Relaxed point defects in ZrSiSb (Pnma)

Each is one defect in a periodic cell, named by the atoms that it adds and removes. Nearby atoms may have rearranged, and its site needn't be the most stable one. Unless it was free, the lattice is the bulk crystal's, which may come from another functional.

One Zr vacancy (Sb16Si16Zr15), relaxed in r2SCAN:
47
Lattice="-6.8576 -7.4995 0 6.8576 0 9.6068 13.7152 14.999 19.2137" pbc="T T T"
Zr -1.671 -2.776 3.223
Sb 0.789 -0.789 3.395
Si 2.733 0.937 4.549
Si -2.653 -4.656 5.149
Sb -0.657 -2.768 6.059
Zr 1.689 -0.911 6.37
Zr 5.128 2.82 8.021
Sb 2.76 -2.797 8.316
Sb 2.754 0.937 8.361
Si 0.728 -4.641 9.258
Si 0.743 -0.944 9.251
Si 6.114 0.937 9.969
Si 6.089 4.736 10.003
Sb 4.107 -0.913 10.864
Sb 4.107 2.787 10.864
Zr 1.778 -2.808 11.193
Zr 1.733 0.937 11.211
Zr 5.187 4.651 12.83
Zr 5.16 0.937 12.858
Sb 7.647 2.664 13.002
Sb 7.527 6.523 13.148
Si 9.549 4.685 14.057
Si 9.535 8.437 14.072
Si 4.158 -0.929 14.777
Si 4.158 2.804 14.777
Sb 6.176 0.937 15.695
Sb 6.2 4.643 15.666
Zr 8.546 2.786 15.977
Zr 8.523 6.563 16.022
Zr 11.923 6.598 17.653
Zr 11.923 10.276 17.653
Sb 9.617 4.672 17.923
Sb 9.51 8.437 18.012
Si 7.601 2.819 18.858
Si 7.586 6.516 18.865
Si 12.981 8.437 19.574
Si 12.947 12.137 19.61
Sb 10.965 6.584 20.498
Sb 10.965 10.29 20.498
Zr 8.635 4.683 20.8
Zr 12.113 8.437 22.455
Sb 14.385 10.351 22.755
Si 16.406 12.188 23.663
Si 11.062 6.53 24.363
Sb 13.055 8.437 25.297
Zr 15.381 10.311 25.628
Zr 18.843 14.054 27.235

One Si vacancy (Sb16Si15Zr16), relaxed in r2SCAN:
47
Lattice="-6.8576 -7.4995 0 6.8576 0 9.6068 13.7152 14.999 19.2137" pbc="T T T"
Zr -5.05 -6.562 1.572
Zr -1.674 -2.803 3.228
Sb 0.664 -0.925 3.525
Si 2.675 0.937 4.443
Si -2.703 -4.688 5.158
Sb -0.677 -2.83 6.062
Zr 1.653 -0.924 6.359
Zr 5.113 2.796 8.032
Sb 2.684 -2.756 8.347
Sb 2.774 0.937 8.297
Si 0.755 -4.708 9.246
Si 0.741 -0.948 9.254
Si 6.134 0.937 9.976
Si 6.132 4.668 9.969
Sb 4.116 -0.931 10.884
Sb 4.116 2.806 10.884
Zr 1.778 -2.844 11.203
Zr 1.821 0.937 11.155
Zr 5.174 0.937 12.849
Zr 5.183 4.677 12.835
Sb 7.522 2.8 13.132
Sb 7.524 6.588 13.086
Si 9.535 4.686 14.048
Si 9.537 8.437 14.05
Si 4.161 -0.948 14.774
Si 4.161 2.823 14.774
Sb 6.18 4.704 15.669
Sb 6.156 0.937 15.763
Zr 8.511 2.799 15.966
Zr 8.525 6.564 15.979
Zr 11.942 6.466 17.624
Zr 11.942 10.408 17.624
Sb 9.651 8.437 17.909
Sb 9.542 4.631 17.954
Si 7.598 2.823 18.861
Si 7.613 6.583 18.853
Si 12.99 12.205 19.576
Sb 10.985 6.534 20.476
Sb 10.985 10.339 20.476
Zr 8.635 4.719 20.81
Zr 11.991 8.437 22.463
Sb 14.382 10.286 22.693
Si 16.393 12.188 23.655
Si 11.012 6.563 24.372
Sb 13.041 8.437 25.273
Zr 15.383 10.31 25.586
Zr 18.828 14.078 27.246

One Sb vacancy (Sb15Si16Zr16), relaxed in r2SCAN:
47
Lattice="-6.8576 -7.4995 0 6.8576 0 9.6068 13.7152 14.999 19.2137" pbc="T T T"
Zr -5.1 -6.562 1.599
Zr -1.683 -2.801 3.215
Sb 0.678 -0.946 3.539
Si 2.703 0.937 4.486
Si -2.69 -4.702 5.176
Sb -0.656 -2.808 6.066
Zr 1.675 -0.933 6.387
Zr 5.142 2.843 8.036
Sb 2.783 -2.776 8.333
Si 0.778 -0.928 9.22
Si 0.754 -4.68 9.261
Si 6.135 0.937 9.956
Si 6.156 4.721 9.955
Sb 4.113 -0.914 10.846
Sb 4.113 2.788 10.846
Zr 1.777 0.937 11.127
Zr 1.783 -2.825 11.197
Zr 5.202 0.937 12.846
Zr 5.175 4.676 12.822
Sb 7.536 2.821 13.146
Sb 7.541 6.577 13.128
Si 9.549 8.437 14.05
Si 9.551 4.676 14.072
Si 4.171 -0.944 14.771
Si 4.171 2.819 14.771
Sb 6.194 0.937 15.694
Sb 6.201 4.683 15.673
Zr 8.532 2.808 15.994
Zr 8.542 6.55 16
Zr 11.964 6.556 17.628
Zr 11.964 10.318 17.628
Sb 9.641 4.651 17.94
Sb 9.611 8.437 17.941
Si 7.636 2.803 18.826
Si 7.612 6.555 18.868
Si 12.999 8.437 19.541
Si 13.013 12.153 19.562
Sb 10.98 6.574 20.48
Sb 10.98 10.3 20.48
Zr 8.64 4.7 20.804
Zr 12.043 8.437 22.449
Sb 14.398 10.297 22.735
Si 16.408 12.197 23.679
Si 11.025 6.577 24.39
Sb 13.051 8.437 25.306
Zr 15.399 10.324 25.607
Zr 18.857 14.031 27.25
